Relaxed structures from a DFT study of Ti on Ga's site in GaAlAs2 (P-4m2)

They can include metastable forms and reference structures, such as a clean host or a free molecule. Learned potentials proposed many of the starting structures, and made any amorphous part.

A periodic cell (Al12As24Ga11Ti, charge +1), relaxed in r2SCAN:
48
Lattice="-4.0142 -8.0284 -5.6691 4.0142 -8.0284 5.6691 -8.0284 4.0142 5.6691" pbc="T T T"
Ti -4.019 -8.025 -5.641
Al -6.044 -6.021 -2.816
As -2.017 -12.04 -1.426
As -6.015 -8.033 -1.425
As -2.009 -8.024 -1.425
As -6.022 -4.01 -1.427
As -2.018 -4.007 -1.425
Ga -4.012 -8.03 0.002
Ga -8.001 -4.02 0.025
Ga -4.019 -4.024 0.003
As -0.003 -14.002 1.425
As -4.009 -10.038 1.416
As -0.001 -10.024 1.422
As -8.021 -6.034 1.418
As -4.009 -6.026 1.414
As 0.001 -6.033 1.42
As -8.021 -2.002 1.416
As -4.018 -2.014 1.414
As -0.003 -2.05 1.419
Al -6.02 -10.016 2.814
Al -2.01 -10.036 2.832
Al -10.013 -6.017 2.842
Al -6.01 -6.018 2.827
Al -2.008 -6.019 2.829
Al -10.011 -2.003 2.841
Al -6.017 -2.02 2.831
Al -2.033 -2.014 2.849
As -6.02 -12.045 4.246
As -6.01 -8.025 4.235
As -2.01 -8.028 4.232
As -6.019 -4.02 4.241
As -2.007 -4.021 4.243
As -6.013 -0.011 4.234
As 1.99 -8.024 4.251
Ga -8.025 -7.983 5.628
Ga -8.025 -0.047 5.628
Ga -4.008 -8.027 5.663
Ga -0.042 -8.027 5.696
Ga -8.022 -4.013 5.655
Ga -4.012 -4.015 5.661
Ga -0.006 -4.007 5.667
Ga -4.011 -0.005 5.662
As -4.012 -6.021 7.077
As -0.005 -6.011 7.09
As -4.011 -2.011 7.079
Al -6.011 -6.036 8.483
Al -2.015 -6.045 8.489
Al -6.012 -1.983 8.484

A periodic cell (Al12As24Ga11Ti, charge -1, atomic moments summing to 1.5 μB), relaxed in r2SCAN:
48
Lattice="-4.0142 -8.0284 -5.6691 4.0142 -8.0284 5.6691 -8.0284 4.0142 5.6691" pbc="T T T"
Ti -4.016 -8.026 -5.664
Al -2.009 -10.062 -2.82
Al -6.008 -5.994 -2.821
Al -2.005 -5.983 -2.82
As -2.002 -12.068 -1.427
As -6.023 -8.024 -1.43
As -1.997 -8.02 -1.446
As -6.005 -3.997 -1.407
As -1.986 -3.988 -1.416
Ga -0.007 -12.048 0.012
Ga -4.001 -8.022 -0.024
Ga -0.01 -8.029 -0.007
Ga -8.02 -4.008 -0.015
Ga -3.992 -3.998 0.003
Ga 0.007 -4.005 0.023
As -3.998 -10.026 1.389
As -0.012 -10.032 1.395
As -8.03 -6.019 1.419
As -4.014 -6.021 1.413
As -0.017 -6.028 1.397
As -8.03 -2.007 1.426
As -4.01 -1.996 1.426
As 0.01 -13.988 1.477
As 0.001 -2.062 1.484
Al -5.993 -10.044 2.811
Al -2.005 -10.036 2.827
Al 1.98 -10.034 2.814
Al -6.025 -6.026 2.83
Al -2.01 -6.027 2.833
Al 1.977 -6.034 2.813
Al -6.019 -2.001 2.834
Al -2.001 -2.032 2.856
As -5.96 -12.044 4.187
As -6.036 -8.036 4.23
As -2.034 -8.035 4.242
As 1.949 -8.036 4.184
As -6.024 -4.016 4.241
As -6.022 0.004 4.24
As -2.025 -4.034 4.263
Ga -0.004 -8.034 5.637
Ga -4.036 -8.035 5.663
Ga -4.025 -4.025 5.686
Ga 0.006 -4.028 5.663
Ga -4.013 0.001 5.666
As -4.02 -6.037 7.093
As 0.019 -6.04 7.075
As -4.019 -2.005 7.09
Al -1.978 -6.019 8.485

A periodic cell (Al12As24Ga11Ti, charge -3, atomic moments summing to 1.5 μB), relaxed in r2SCAN:
48
Lattice="-4.0142 -8.0284 -5.6691 4.0142 -8.0284 5.6691 -8.0284 4.0142 5.6691" pbc="T T T"
Al -5.964 -5.863 -2.774
As -5.973 -7.982 -1.463
As -1.959 -8.008 -1.459
As -1.976 -12.091 -1.383
As -1.956 -3.965 -1.369
As -6.173 -3.976 -1.267
Ga -4.058 -3.98 -0.096
Ga -3.991 -12.075 0.025
Ga -7.981 -8.006 -0.025
Ga -3.953 -8.008 -0.028
Ti -11.762 -4.025 -0.008
Ga 0.03 -12.084 0.059
Ga -9.244 -4.003 0.773
As -3.947 -10.009 1.376
As 0.032 -10.033 1.394
As -7.997 -6.073 1.447
As -3.99 -5.988 1.392
As 0.031 -6.024 1.409
As -3.981 -2.013 1.414
As 0.036 -14.021 1.497
As 0.038 -2.058 1.507
As -7.996 -1.936 1.452
Al -5.977 -10.03 2.755
Al -5.998 -6.038 2.825
Al -1.989 -6.037 2.819
Al -5.994 -1.969 2.823
Al -1.974 -2.013 2.845
Al -1.954 -10.147 2.868
Al -9.999 -6.085 2.866
Al -9.999 -1.913 2.853
As -5.733 -12.038 3.983
As -6.008 -8.053 4.228
As -1.972 -8.064 4.203
As 2.087 -8.051 4.221
As -5.998 -4.004 4.22
As -5.993 0.031 4.245
As -1.998 -4.034 4.254
Ga -3.982 -8.053 5.63
Ga 0.076 -8.052 5.618
Ga -8.011 -4.016 5.668
Ga -4.002 -4.031 5.677
Ga -7.989 0.031 5.722
As -4.004 -1.995 7.049
As -4.006 -6.055 7.053
As 0.07 -6.078 7.071
Al -1.965 -6.027 8.432
Al -6.002 -6.02 8.498
Al -5.998 -2.038 8.513

A periodic cell (Al12As24Ga11Ti, charge -2, atomic moments summing to 0.8 μB), relaxed in r2SCAN:
48
Lattice="-4.0142 -8.0284 -5.6691 4.0142 -8.0284 5.6691 -8.0284 4.0142 5.6691" pbc="T T T"
Al -5.984 -5.899 -2.788
As -5.983 -8.009 -1.469
As -1.97 -12.089 -1.376
As -1.943 -8.016 -1.444
As -1.988 -3.96 -1.36
As -6.178 -3.988 -1.3
Ga -4.081 -3.991 -0.065
Ga -7.993 -8.007 -0.037
Ga -3.962 -8.014 -0.042
Ti -11.746 -4.014 0.061
Ga -9.217 -3.999 0.777
As -3.946 -10.015 1.362
As 0.048 -10.036 1.43
As -7.999 -6.071 1.44
As -3.986 -6.009 1.393
As 0.053 -6.031 1.43
As -3.995 -2.007 1.415
As 0.053 -13.964 1.5
As 0.061 -2.099 1.497
As -8.004 -1.932 1.461
Al -5.966 -10.004 2.732
Al -5.992 -6.027 2.817
Al -1.982 -6.025 2.809
Al -5.996 -1.99 2.829
Al -1.981 -2.021 2.823
Al -1.965 -10.125 2.862
Al -9.979 -6.09 2.876
Al -9.987 -1.91 2.879
As -5.939 -12.036 3.99
As -5.991 -8.044 4.214
As -1.973 -8.043 4.2
As -5.992 -4.015 4.23
As -1.986 -4.029 4.244
As -6.001 0.021 4.231
As 2.117 -8.039 4.275
Ga -3.979 -8.051 5.626
Ga 0.061 -8.049 5.618
Ga -7.977 -8.027 5.691
Ga -7.994 -4.022 5.68
Ga -3.989 -4.024 5.666
Ga 0.021 -4.045 5.683
Ga -7.996 -0.008 5.69
As -3.996 -6.05 7.041
As -3.99 -1.991 7.039
As 0.057 -6.069 7.062
Al -1.967 -6.05 8.417
Al -5.97 -6.006 8.517
Al -5.964 -2.037 8.524

A periodic cell (Al12As24Ga11Ti, charge -2, atomic moments summing to 1.9 μB), relaxed in r2SCAN:
48
Lattice="-4.0142 -8.0284 -5.6691 4.0142 -8.0284 5.6691 -8.0284 4.0142 5.6691" pbc="T T T"
Ti -4.026 -8.025 -5.634
Al -2.011 -10.061 -2.807
Al -6.002 -6.003 -2.821
Al -2.007 -5.983 -2.806
As -2.001 -12.086 -1.43
As -6.01 -8.02 -1.425
As -1.996 -8.02 -1.439
As -6.015 -3.99 -1.414
As -1.989 -3.97 -1.417
Ga -0.001 -12.062 0.012
Ga -8.013 -8.022 0.005
Ga -3.989 -8.024 0.002
Ga -0.008 -8.027 -0.003
Ga -8.042 -3.996 -0.018
Ga -4.001 -3.987 0.004
Ga 0.012 -3.988 0.026
As -4.006 -10.047 1.384
As -0.011 -10.036 1.382
As -8.039 -6.005 1.423
As -4.016 -6.005 1.407
As -0.016 -6.023 1.385
As -8.036 -2.009 1.433
As -4.007 -1.993 1.423
As 0.017 -13.989 1.491
As 0.006 -2.057 1.5
Al -6.001 -10.064 2.807
Al -2.006 -10.032 2.819
Al 1.982 -10.013 2.807
Al 1.979 -6.057 2.808
Al -6.026 -6.027 2.824
Al -2.009 -6.034 2.825
Al -6.016 -1.996 2.831
Al -1.997 -2.019 2.857
As -5.989 -12.045 4.198
As -6.03 -8.041 4.219
As -2.023 -8.037 4.234
As 1.964 -8.038 4.191
As -6.031 -4.016 4.232
As -2.029 -4.04 4.249
As -6.014 0.009 4.238
Ga 0.016 -8.035 5.64
Ga -4.024 -8.038 5.661
Ga -4.03 -4.031 5.675
Ga -0.003 -4.045 5.662
As -4.023 -6.033 7.082
As 0.02 -6.044 7.077
As -4.024 -2.016 7.077
Al -1.983 -6.006 8.484

A periodic cell (Al12As24Ga11Ti, atomic moments summing to 0.8 μB), relaxed in r2SCAN:
48
Lattice="-4.0142 -8.0284 -5.6691 4.0142 -8.0284 5.6691 -8.0284 4.0142 5.6691" pbc="T T T"
Al -6.016 -6.01 -2.833
As -2.008 -12.053 -1.438
As -6.008 -8.029 -1.437
As -1.997 -8.024 -1.448
As -5.994 -4.007 -1.43
As -1.99 -4 -1.436
Ga -3.997 -8.027 -0.017
Ga -7.988 -4.016 -0.005
Ga -3.991 -4.01 -0.009
As 0.007 -13.985 1.425
As -4.001 -10.034 1.4
As -0.001 -10.023 1.404
As -8.016 -6.026 1.412
As -4.004 -6.021 1.403
As -0.002 -6.039 1.401
As 0.009 -2.066 1.424
As -8.018 -2.01 1.415
As -4.006 -2.007 1.413
Al -6.003 -10.035 2.814
Al -2.002 -10.034 2.825
Al -10.022 -6.032 2.83
Al -6.009 -6.023 2.82
Al -2.003 -6.026 2.822
Al -10.022 -1.991 2.829
Al -6.01 -2.013 2.824
Al -2.003 -2.018 2.835
As -5.965 -12.046 4.227
As -6.018 -8.029 4.225
As -2.027 -8.03 4.233
As 1.951 -8.029 4.226
As -6.014 -4.019 4.232
As -2.009 -4.024 4.237
As -6.006 -0.006 4.226
Ga -8.027 -7.998 5.644
Ga -8.023 -4.017 5.65
Ga -8.012 -0.03 5.65
Ti -8.027 -12.039 5.668
Ga -4.022 -8.033 5.661
Ga -0.035 -8.03 5.664
Ga -4.01 -4.018 5.664
Ga 0.002 -4.016 5.656
Ga -4.004 -0.002 5.656
As -4.011 -6.025 7.079
As 0.009 -6.022 7.079
As -4.008 -2.01 7.081
Al -6.023 -6.02 8.48
Al -1.993 -6.027 8.485
Al -6.026 -2.007 8.48

A periodic cell (Al24As48Ga23Ti, charge +1), relaxed in r2SCAN:
96
Lattice="8.0284 0 -11.3381 4.0142 12.0426 -5.6691 8.0284 4.0142 11.3381" pbc="T T T"
As 10.033 8.027 -12.758
As 10.036 12.042 -12.752
As 14.05 12.044 -12.752
Ti 8.028 0.002 -11.337
Ga 12.041 8.034 -11.337
Ga 12.043 12.042 -11.329
As 8.028 2.032 -9.912
As 8.03 6.029 -9.915
As 12.044 6.025 -9.92
As 8.029 10.037 -9.919
As 12.04 10.035 -9.915
As 16.053 14.051 -9.919
Al 10.059 2.008 -8.486
Al 10.041 6.02 -8.507
Al 10.035 10.03 -8.503
Al 14.049 10.035 -8.506
Al 14.05 14.046 -8.502
As 6.02 4.016 -7.09
As 10.033 4.017 -7.088
As 6.031 8.022 -7.095
As 10.038 8.024 -7.093
As 14.047 8.03 -7.095
As 6.044 12.042 -7.094
As 10.042 12.042 -7.099
As 14.042 12.04 -7.094
Ga 8.025 4.008 -5.668
Ga 12.047 4.014 -5.673
Ga 8.039 8.021 -5.671
Ga 12.045 8.029 -5.672
Ga 12.043 12.046 -5.665
Ga 16.044 12.033 -5.675
Ga 8.072 12.04 -5.64
As 4.016 2.008 -4.253
As 8.032 6.017 -4.251
As 12.039 6.02 -4.252
As 12.042 10.035 -4.252
As 8.028 2.006 -4.245
As 4.015 6.014 -4.245
As 4.015 10.013 -4.244
As 8.033 10.025 -4.246
As 16.054 10.034 -4.25
As 16.052 14.039 -4.249
As 12.042 14.052 -4.249
Al 14.049 6.044 -2.854
Al 6.02 2.012 -2.835
Al 6.028 6.023 -2.838
Al 10.037 6.025 -2.835
Al 6.044 10.036 -2.816
Al 10.043 10.035 -2.833
Al 14.046 10.042 -2.842
Al 18.059 10.041 -2.841
Al 14.043 14.048 -2.834
Al 18.04 14.05 -2.819
As 2.016 4.02 -1.425
As 6.023 4.018 -1.426
As 10.028 4.015 -1.427
As 14.028 4.016 -1.426
As 6.019 8.025 -1.42
As 10.03 8.029 -1.423
As 14.037 8.035 -1.425
As 10.033 12.042 -1.425
As 14.044 12.042 -1.424
Ga 4.024 4.021 0
Ga 8.024 4.017 0.002
Ga 12 4.013 0.027
Ga 8.027 8.027 0.001
Ga 12.029 8.038 -0.001
Ga 16.054 8.071 -0.032
Ga 8.035 12.042 0.002
Ga 12.036 12.039 -0.006
Ga 16.047 12.047 -0.007
As 4.019 2.014 1.422
As 8.026 6.022 1.42
As 12.037 6.03 1.421
As 8.026 10.035 1.418
As 12.04 10.039 1.421
As 12.041 14.052 1.41
Al 6.028 2.008 2.837
Al 6.021 6.025 2.832
Al 10.028 6.025 2.835
Al 10.031 10.031 2.828
Al 14.046 10.03 2.827
Al 10.036 14.029 2.815
Al 14.046 14.028 2.815
Al 14.025 6.019 2.851
As 6.02 4.017 4.241
As 10.033 4.015 4.241
As 10.03 8.031 4.245
As 10.026 12.038 4.244
Ga 12.042 12.001 5.638
Ga 8.026 4.017 5.655
Ga 12.032 4.014 5.665
Ga 8.021 8.034 5.663
Ga 12.033 8.028 5.661
As 8.028 6.021 7.081
Al 10.034 6.043 8.484

A periodic cell (Al24As48Ga23Ti, charge -1, atomic moments summing to 1.5 μB), relaxed in r2SCAN:
96
Lattice="8.0284 0 -11.3381 4.0142 12.0426 -5.6691 8.0284 4.0142 11.3381" pbc="T T T"
Al 10.047 10.01 -14.166
As 10.039 12.042 -12.775
As 14.042 12.038 -12.778
As 10.028 8.014 -12.748
Ti 8.027 0.002 -11.338
Ga 8.031 4.03 -11.308
Ga 8.03 8.03 -11.338
Ga 12.046 8.023 -11.34
Ga 8.044 12.043 -11.344
Ga 12.039 12.043 -11.349
As 8.03 2.071 -9.868
As 8.025 6.046 -9.909
As 12.042 6.018 -9.911
As 8.041 10.032 -9.937
As 12.05 10.035 -9.922
As 16.047 14.034 -9.937
Al 6.034 2.034 -8.495
Al 10.028 2.032 -8.495
Al 6.024 6.035 -8.496
Al 10.033 6.029 -8.501
Al 10.04 10.048 -8.515
Al 14.056 10.04 -8.505
Al 6.048 10.05 -8.513
As 6.015 4.033 -7.081
As 10.051 4.03 -7.075
As 6.018 8.04 -7.091
As 10.028 8.045 -7.102
As 14.051 8.032 -7.092
As 6.087 12.045 -7.135
As 10.073 12.046 -7.089
As 14.073 12.049 -7.091
Ga 4.019 4.018 -5.669
Ga 8.029 4.02 -5.671
Ga 12.045 4.026 -5.652
Ga 8.021 8.038 -5.672
Ga 12.031 8.042 -5.685
Ga 8.049 12.044 -5.694
Ga 12.069 12.045 -5.669
Ga 16.079 12.046 -5.665
Ga 4.021 8.017 -5.64
As 4.026 2.015 -4.268
As 8.029 2.008 -4.253
As 12.036 6.05 -4.257
As 4.011 6.001 -4.241
As 8.021 6.028 -4.246
As 4.016 9.974 -4.199
As 8.029 10.04 -4.247
As 12.047 10.038 -4.247
As 16.059 10.034 -4.244
As 12.047 14.051 -4.244
As 16.062 14.056 -4.248
Al 2.035 1.996 -2.844
Al 6.023 2.005 -2.84
Al 10.036 2.012 -2.841
Al 2.01 6.012 -2.826
Al 6.017 6.017 -2.829
Al 10.03 6.025 -2.837
Al 14.03 6.02 -2.839
Al 6.014 10.007 -2.829
Al 10.034 10.033 -2.838
Al 14.052 10.033 -2.828
Al 14.059 14.051 -2.836
As 13.986 4.015 -1.475
As 1.998 4.006 -1.421
As 6.006 4.008 -1.421
As 10.005 4.017 -1.423
As 6.042 8.015 -1.402
As 10.041 8.028 -1.418
As 14.058 8.03 -1.416
As 10.034 12.043 -1.427
As 14.048 12.045 -1.421
Ga 3.999 4.006 0.002
Ga 8.009 4.013 -0.002
Ga 12.029 4.016 -0.029
Ga 8.04 8.018 0.017
Ga 12.052 8.024 0.005
Ga 8.013 12.037 -0.022
Ga 12.04 12.047 0.003
As 4.014 2.003 1.425
As 8.035 6.012 1.435
As 12.049 6.016 1.423
As 8.034 10.038 1.421
As 12.046 10.037 1.424
As 12.046 14.049 1.429
Al 6.019 2.012 2.833
Al 6.021 6.02 2.84
Al 10.049 6.019 2.839
Al 10.039 10.043 2.84
Al 10.014 14.057 2.823
As 10.036 8.031 4.248
As 10.05 12.047 4.248
As 6.024 4.016 4.257
As 10.043 4.014 4.252
Ga 8.036 4.015 5.678
Ga 8.03 8.023 5.674
As 8.03 6.022 7.1

A periodic cell (Al24As48Ga23Ti, atomic moments summing to 0.8 μB), relaxed in r2SCAN:
96
Lattice="8.0284 0 -11.3381 4.0142 12.0426 -5.6691 8.0284 4.0142 11.3381" pbc="T T T"
Al 10.033 10.026 -14.167
As 10.03 8.023 -12.759
As 10.036 12.044 -12.766
As 14.045 12.043 -12.77
Ga 12.04 8.03 -11.342
Ga 12.041 12.044 -11.344
As 8.029 2.071 -9.909
As 8.03 6.046 -9.91
As 12.044 6.022 -9.92
As 8.036 10.038 -9.919
As 12.048 10.037 -9.923
As 16.049 14.046 -9.926
Al 6.02 2.02 -8.497
Al 10.039 2.019 -8.499
Al 10.041 6.031 -8.505
Al 6.028 10.036 -8.511
Al 10.045 10.038 -8.507
Al 14.053 10.037 -8.506
Al 14.047 14.047 -8.505
As 6.021 4.027 -7.09
As 10.041 4.024 -7.09
As 6.026 8.03 -7.094
As 10.035 8.036 -7.091
As 14.05 8.032 -7.09
As 6.084 12.044 -7.097
As 10.068 12.046 -7.096
As 14.059 12.042 -7.092
Ga 8.03 4.011 -5.673
Ga 12.046 4.019 -5.667
Ga 8.03 8.031 -5.67
Ga 12.04 8.032 -5.673
Ga 8.078 12.045 -5.667
Ga 12.061 12.045 -5.665
Ga 16.062 12.041 -5.67
As 4.023 2.007 -4.257
As 8.028 2.006 -4.252
As 8.025 6.02 -4.253
As 12.034 6.028 -4.251
As 4.015 6.002 -4.25
As 4.015 9.979 -4.24
As 8.034 10.036 -4.246
As 12.045 10.036 -4.248
As 16.053 10.037 -4.247
As 16.055 14.047 -4.245
As 12.041 14.052 -4.246
Al 2.021 2.01 -2.842
Al 6.025 2.012 -2.836
Al 6.022 6.017 -2.838
Al 10.028 6.027 -2.836
Al 14.039 6.024 -2.841
Al 6.026 10.025 -2.831
Al 10.038 10.037 -2.834
Al 14.047 10.039 -2.833
Al 14.048 14.053 -2.836
As 2.005 4.017 -1.425
As 6.015 4.015 -1.419
As 10.007 4.016 -1.432
As 13.988 4.015 -1.428
As 6.023 8.021 -1.42
As 10.034 8.032 -1.421
As 14.043 8.031 -1.425
As 10.034 12.044 -1.422
As 14.045 12.049 -1.421
Ti 0.001 0.003 -0.001
Ga 4.008 4.012 -0.001
Ga 8.016 4.016 0.001
Ga 11.995 4.015 0.002
Ga 8.027 8.024 0.001
Ga 12.038 8.029 0.001
Ga 16.051 8.074 -0.006
Ga 8.022 12.041 -0.01
Ga 12.038 12.044 0.004
Ga 16.052 12.052 -0.002
As 4.02 2.01 1.427
As 8.025 6.021 1.424
As 12.043 6.023 1.424
As 8.027 10.034 1.415
As 12.037 10.035 1.422
As 12.04 14.055 1.424
Al 6.024 2.011 2.839
Al 6.019 6.025 2.836
Al 10.035 6.021 2.833
Al 10.029 10.036 2.832
Al 14.047 10.043 2.829
Al 10.023 14.05 2.825
As 6.024 4.019 4.248
As 10.034 4.016 4.248
As 10.03 8.027 4.244
As 10.035 12.042 4.241
Ga 8.028 4.019 5.67
Ga 12.042 4.013 5.665
Ga 8.026 8.028 5.672
Ga 12.039 8.023 5.661
Ga 12.043 12.007 5.661
As 8.03 6.021 7.098
Al 10.035 10.033 8.499

A periodic cell (Al12As24Ga11Ti, charge +1), relaxed in HSE06:
48
Lattice="-4.0142 -8.0284 -5.6691 4.0142 -8.0284 5.6691 -8.0284 4.0142 5.6691" pbc="T T T"
Ti -4.016 -8.021 -5.645
Al -6.044 -6.028 -2.824
As -2.021 -12.04 -1.427
As -6.014 -8.032 -1.425
As -2.006 -8.026 -1.424
As -6.026 -4.018 -1.43
As -2.02 -4.009 -1.43
Ga -4.01 -8.026 0.003
Ga -8.002 -4.019 0.031
Ga -4.02 -4.023 0.002
As -0.002 -14.011 1.415
As -4.013 -10.034 1.421
As 0.002 -10.032 1.424
As -8.025 -6.034 1.421
As -4.01 -6.023 1.418
As 0.007 -6.026 1.422
As -8.024 -2 1.418
As -4.016 -2.017 1.418
As -0.001 -2.036 1.406
Al -6.026 -10.023 2.818
Al -2.009 -10.039 2.833
Al -10.018 -6.015 2.841
Al -6.013 -6.021 2.829
Al -2.006 -6.016 2.83
Al -10.015 -2.009 2.84
Al -6.019 -2.015 2.833
Al -2.027 -2.007 2.844
As -6.005 -8.031 4.232
As -2.006 -8.028 4.231
As -6.023 -4.019 4.236
As -2.011 -4.015 4.239
As -6.007 -0.004 4.234
As -6.024 -12.045 4.256
As 2 -8.025 4.26
Ga -8.023 -7.988 5.62
Ga -8.024 -0.039 5.621
Ga -4.005 -8.027 5.663
Ga -0.037 -8.032 5.697
Ga -8.02 -4.014 5.662
Ga -4.018 -4.017 5.657
Ga -0.012 -4.004 5.669
Ga -4.007 -0.006 5.666
As -4.015 -6.021 7.078
As -0.009 -6.012 7.088
As -4.012 -2.016 7.078
Al -6.01 -6.033 8.488
Al -2.019 -6.039 8.491
Al -6.007 -1.987 8.489

A periodic cell (Al12As24Ga11Ti, net moment 1 μB), relaxed in HSE06:
48
Lattice="-4.0142 -8.0284 -5.6691 4.0142 -8.0284 5.6691 -8.0284 4.0142 5.6691" pbc="T T T"
Al -6.016 -6.01 -2.833
As -2.008 -12.053 -1.438
As -6.008 -8.029 -1.437
As -1.997 -8.024 -1.448
As -5.994 -4.007 -1.43
As -1.99 -4 -1.436
Ga -3.997 -8.027 -0.017
Ga -7.988 -4.016 -0.005
Ga -3.991 -4.01 -0.009
As 0.007 -13.985 1.425
As -4.001 -10.034 1.4
As -0.001 -10.023 1.404
As -8.016 -6.026 1.412
As -4.004 -6.021 1.403
As -0.002 -6.039 1.401
As 0.009 -2.066 1.424
As -8.018 -2.01 1.415
As -4.006 -2.007 1.413
Al -6.003 -10.035 2.814
Al -2.002 -10.034 2.825
Al -10.022 -6.032 2.83
Al -6.009 -6.023 2.82
Al -2.003 -6.026 2.822
Al -10.022 -1.991 2.829
Al -6.01 -2.013 2.824
Al -2.003 -2.018 2.835
As -5.965 -12.046 4.227
As -6.018 -8.029 4.225
As -2.027 -8.03 4.233
As 1.951 -8.029 4.226
As -6.014 -4.019 4.232
As -2.009 -4.024 4.237
As -6.006 -0.006 4.226
Ga -8.027 -7.998 5.644
Ga -8.023 -4.017 5.65
Ga -8.012 -0.03 5.65
Ti -8.027 -12.039 5.668
Ga -4.022 -8.033 5.661
Ga -0.035 -8.03 5.664
Ga -4.01 -4.018 5.664
Ga 0.002 -4.016 5.656
Ga -4.004 -0.002 5.656
As -4.011 -6.025 7.079
As 0.009 -6.022 7.079
As -4.008 -2.01 7.081
Al -6.023 -6.02 8.48
Al -1.993 -6.027 8.485
Al -6.026 -2.007 8.48

A periodic cell (Al12As24Ga11Ti, charge -1, net moment 2 μB), relaxed in HSE06:
48
Lattice="-4.0142 -8.0284 -5.6691 4.0142 -8.0284 5.6691 -8.0284 4.0142 5.6691" pbc="T T T"
Al -2.014 -10.071 -2.817
Al -6.007 -5.988 -2.823
Al -2.008 -5.972 -2.814
As -1.997 -8.021 -1.456
As -1.995 -12.073 -1.416
As -6.02 -8.024 -1.437
As -6.009 -3.995 -1.402
As -1.979 -3.98 -1.406
Ti -0.001 -16.053 -0.001
Ga -0.006 -12.06 0.021
Ga -3.998 -8.014 -0.029
Ga -0.011 -8.025 -0.01
Ga -8.023 -4.003 -0.013
Ga -3.992 -4.002 0.002
Ga 0.01 -3.999 0.027
As -3.999 -10.017 1.385
As -0.013 -10.033 1.385
As -8.037 -6.02 1.419
As -4.015 -6.019 1.417
As -0.015 -6.025 1.396
As -8.037 -2 1.426
As -4.004 -2 1.427
As 0.013 -13.988 1.49
As 0.004 -2.066 1.489
Al -5.991 -10.049 2.812
Al -2.005 -10.037 2.824
Al 1.975 -10.031 2.814
Al -6.028 -6.028 2.83
Al -2.009 -6.027 2.834
Al 1.978 -6.037 2.817
Al -6.02 -1.997 2.828
Al -1.995 -2.037 2.855
As -5.949 -12.044 4.181
As -6.039 -8.04 4.232
As -2.039 -8.037 4.239
As 1.94 -8.038 4.176
As -6.026 -4.013 4.234
As -6.019 0.007 4.24
As -2.032 -4.036 4.269
Ga -0.006 -8.042 5.627
Ga -4.038 -8.028 5.666
Ga -4.032 -4.031 5.69
Ga 0.005 -4.025 5.665
Ga -4.009 -0.003 5.667
As -4.019 -6.037 7.105
As 0.024 -6.047 7.065
As -4.017 -2.01 7.092
Al -1.969 -6.015 8.483

A periodic cell (Al12As24Ga11Ti, charge -3, net moment 2 μB), relaxed in HSE06:
48
Lattice="-4.0142 -8.0284 -5.6691 4.0142 -8.0284 5.6691 -8.0284 4.0142 5.6691" pbc="T T T"
Al -5.958 -5.86 -2.76
As -5.971 -7.996 -1.464
As -1.955 -8.012 -1.467
As -1.98 -12.092 -1.381
As -1.968 -3.961 -1.37
As -6.205 -3.972 -1.249
Ga -4.071 -3.978 -0.097
Ga -3.995 -12.076 0.028
Ga -7.984 -8.011 -0.033
Ga -3.948 -8.009 -0.03
Ti -11.782 -4.02 -0.014
Ga 0.031 -3.992 0.049
Ga 0.031 -12.076 0.05
Ga -9.24 -4.004 0.771
As -3.946 -10.009 1.376
As 0.027 -10.036 1.407
As -7.992 -6.078 1.441
As -3.988 -5.988 1.391
As 0.036 -6.031 1.411
As -3.98 -2.009 1.413
As -7.99 -1.934 1.448
As 0.038 -14.006 1.498
As 0.046 -2.069 1.503
Al -5.972 -10.036 2.757
Al -5.995 -6.037 2.824
Al -1.987 -6.027 2.816
Al -5.992 -1.974 2.825
Al -1.967 -2.023 2.837
Al -9.996 -1.915 2.849
Al -1.962 -10.143 2.88
Al -9.994 -6.085 2.86
As -5.731 -12.038 3.989
As -6.007 -8.054 4.223
As 2.088 -8.051 4.216
As -1.965 -8.049 4.204
As -5.999 -4.009 4.224
As -6.002 0.03 4.243
As -2.003 -4.031 4.262
Ga -3.981 -8.052 5.624
Ga 0.083 -8.044 5.616
Ga -8.013 -4.023 5.668
Ga -4.006 -4.028 5.683
As -3.997 -6.057 7.048
As 0.075 -6.076 7.081
As -3.998 -1.992 7.051
Al -1.962 -6.022 8.435
Al -5.995 -6.017 8.493
Al -5.992 -2.038 8.514

A periodic cell (Al12As24Ga11Ti, charge -2, net moment 3 μB), relaxed in HSE06:
48
Lattice="-4.0142 -8.0284 -5.6691 4.0142 -8.0284 5.6691 -8.0284 4.0142 5.6691" pbc="T T T"
Ti -4.017 -8.025 -5.629
Al -2.012 -10.066 -2.808
Al -6.005 -6.008 -2.831
Al -2.008 -5.976 -2.803
As -1.996 -12.087 -1.424
As -6.005 -8.021 -1.429
As -2 -8.021 -1.448
As -6.028 -3.996 -1.418
As -1.978 -3.967 -1.41
Ga 0.002 -12.066 0.016
Ga -8.003 -8.029 0.012
Ga -3.987 -8.01 -0.001
Ga -0.012 -8.026 -0.005
Ga -8.047 -3.997 -0.013
Ga -4.006 -3.991 -0.01
As -4.003 -10.032 1.38
As -0.016 -10.035 1.377
As -8.041 -6.007 1.421
As -4.018 -5.996 1.41
As -0.02 -6.025 1.388
As -8.043 -2.005 1.427
As -4.01 -2.009 1.423
As 0.019 -13.981 1.499
As 0.008 -2.071 1.501
Al -5.998 -10.059 2.805
Al -2.006 -10.029 2.822
Al 1.973 -10.009 2.81
Al 1.977 -6.06 2.81
Al -6.027 -6.03 2.826
Al -2.013 -6.039 2.832
Al -6.022 -1.992 2.828
Al -1.995 -2.015 2.849
As -5.975 -12.043 4.187
As -6.027 -8.045 4.225
As -2.019 -8.039 4.244
As 1.962 -8.037 4.19
As -6.034 -4.014 4.225
As -2.042 -4.035 4.247
As -6.006 0.012 4.24
Ga 0.025 -8.046 5.642
Ga -4.02 -8.027 5.67
Ga -4.042 -4.038 5.679
Ga -0.008 -4.035 5.659
Ga -8.008 0.022 5.696
As -4.024 -6.029 7.098
As 0.019 -6.045 7.062
As -4.023 -2.025 7.08
Al -1.975 -6.007 8.482
